Relaxed structures: IrAg7

Hydrostatic pressure was applied to IrAg7. The atoms and the lattice relaxed at each pressure.

IrAg7 (Fm-3m), relaxed in r2SCAN (VASP):
{"group": "Fm-3m", "cell": {"a": 8.127}, "sites": [["Ag", "4a", 0, 0, 0], ["Ag", "24d", 0, 0.25, 0.25], ["Ir", "4b", 0, 0, 0.5]]}

IrAg7 (Fm-3m), at 3 GPa, relaxed in r2SCAN (VASP):
{"group": "Fm-3m", "cell": {"a": 8.066}, "sites": [["Ag", "4a", 0, 0, 0], ["Ag", "24d", 0, 0.25, 0.25], ["Ir", "4b", 0, 0, 0.5]]}

IrAg7 (Fm-3m), at 3 GPa, relaxed in PBEsol (GPAW):
{"group": "Fm-3m", "cell": {"a": 7.979}, "sites": [["Ag", "4a", 0, 0, 0], ["Ag", "24d", 0, 0.25, 0.25], ["Ir", "4b", 0, 0, 0.5]]}

IrAg7 (Fm-3m), at 6 GPa, relaxed in r2SCAN (VASP):
{"group": "Fm-3m", "cell": {"a": 8.014}, "sites": [["Ag", "4a", 0, 0, 0], ["Ag", "24d", 0, 0.25, 0.25], ["Ir", "4b", 0, 0, 0.5]]}

IrAg7 (Fm-3m), at 6 GPa, relaxed in PBEsol (GPAW):
{"group": "Fm-3m", "cell": {"a": 7.933}, "sites": [["Ag", "4a", 0, 0, 0], ["Ag", "24d", 0, 0.25, 0.25], ["Ir", "4b", 0, 0, 0.5]]}

IrAg7 (Fm-3m), at 9 GPa, relaxed in r2SCAN (VASP):
{"group": "Fm-3m", "cell": {"a": 7.966}, "sites": [["Ag", "4a", 0, 0, 0], ["Ag", "24d", 0, 0.25, 0.25], ["Ir", "4b", 0, 0, 0.5]]}

IrAg7 (Fm-3m), at 9 GPa, relaxed in PBEsol (GPAW):
{"group": "Fm-3m", "cell": {"a": 7.889}, "sites": [["Ag", "4a", 0, 0, 0], ["Ag", "24d", 0, 0.25, 0.25], ["Ir", "4b", 0, 0, 0.5]]}

IrAg7 (Fm-3m), at 12 GPa, relaxed in r2SCAN (VASP):
{"group": "Fm-3m", "cell": {"a": 7.923}, "sites": [["Ag", "4a", 0, 0, 0], ["Ag", "24d", 0, 0.25, 0.25], ["Ir", "4b", 0, 0, 0.5]]}

IrAg7 (Fm-3m), at 12 GPa, relaxed in PBEsol (GPAW):
{"group": "Fm-3m", "cell": {"a": 7.85}, "sites": [["Ag", "4a", 0, 0, 0], ["Ag", "24d", 0, 0.25, 0.25], ["Ir", "4b", 0, 0, 0.5]]}
